Relaxed crystal structures

NiIn5 (Pmma), relaxed in r2SCAN:
{"group": "Pmma", "cell": {"a": 8.616, "b": 4.198, "c": 7.38}, "sites": [["Ni", "2e", 0.25, 0, 0.1939], ["In", "2a", 0, 0, 0], ["In", "2e", 0.25, 0, 0.5582], ["In", "2f", 0.25, 0.5, 0.9042], ["In", "4j", 0.0644, 0.5, 0.3102]]}

RbNi2In9 (P6/mmm), relaxed in r2SCAN:
{"group": "P6/mmm", "cell": {"a": 8.757, "c": 4.374}, "sites": [["Rb", "1a", 0, 0, 0], ["Ni", "2c", "1/3", "2/3", 0], ["In", "3f", 0.5, 0, 0], ["In", "6m", 0.21, 0.42, 0.5]]}

CaNi4In6 (I-42m), relaxed in r2SCAN:
{"group": "I-42m", "cell": {"a": 6.655, "c": 9.55}, "sites": [["Ca", "2a", 0, 0, 0], ["Ni", "8i", 0.1591, 0.1591, 0.4292], ["In", "4c", 0, 0.5, 0], ["In", "8i", 0.1816, 0.1816, 0.7115]]}

CaNi4In6 (P-6m2), relaxed in r2SCAN:
{"group": "P-6m2", "cell": {"a": 7.453, "c": 4.264}, "sites": [["Ca", "1a", 0, 0, 0], ["Ni", "1c", "1/3", "2/3", 0], ["Ni", "3k", 0.7809, 0.2191, 0.5], ["In", "3j", 0.5326, 0.4674, 0], ["In", "3k", 0.1919, 0.8081, 0.5]]}

CaNiIn5 (P4/mmm), relaxed in r2SCAN:
{"group": "P4/mmm", "cell": {"a": 4.606, "c": 7.476}, "sites": [["Ca", "1a", 0, 0, 0], ["Ni", "1b", 0, 0, 0.5], ["In", "1c", 0.5, 0.5, 0], ["In", "4i", 0, 0.5, 0.3052]]}

CaNiIn5 (P4/mmm), relaxed in revTPSS:
{"group": "P4/mmm", "cell": {"a": 4.55, "c": 7.432}, "sites": [["Ca", "1a", 0, 0, 0], ["Ni", "1b", 0, 0, 0.5], ["In", "1c", 0.5, 0.5, 0], ["In", "4i", 0, 0.5, 0.3051]]}

La3Ni2In7 (Cmmm), relaxed in r2SCAN:
{"group": "Cmmm", "cell": {"a": 4.642, "b": 27.885, "c": 4.628}, "sites": [["La", "2a", 0, 0, 0], ["La", "4j", 0, 0.3182, 0.5], ["Ni", "4i", 0, 0.129, 0], ["In", "2c", 0.5, 0, 0.5], ["In", "4i", 0, 0.2196, 0], ["In", "4i", 0, 0.4118, 0], ["In", "4j", 0, 0.0886, 0.5]]}
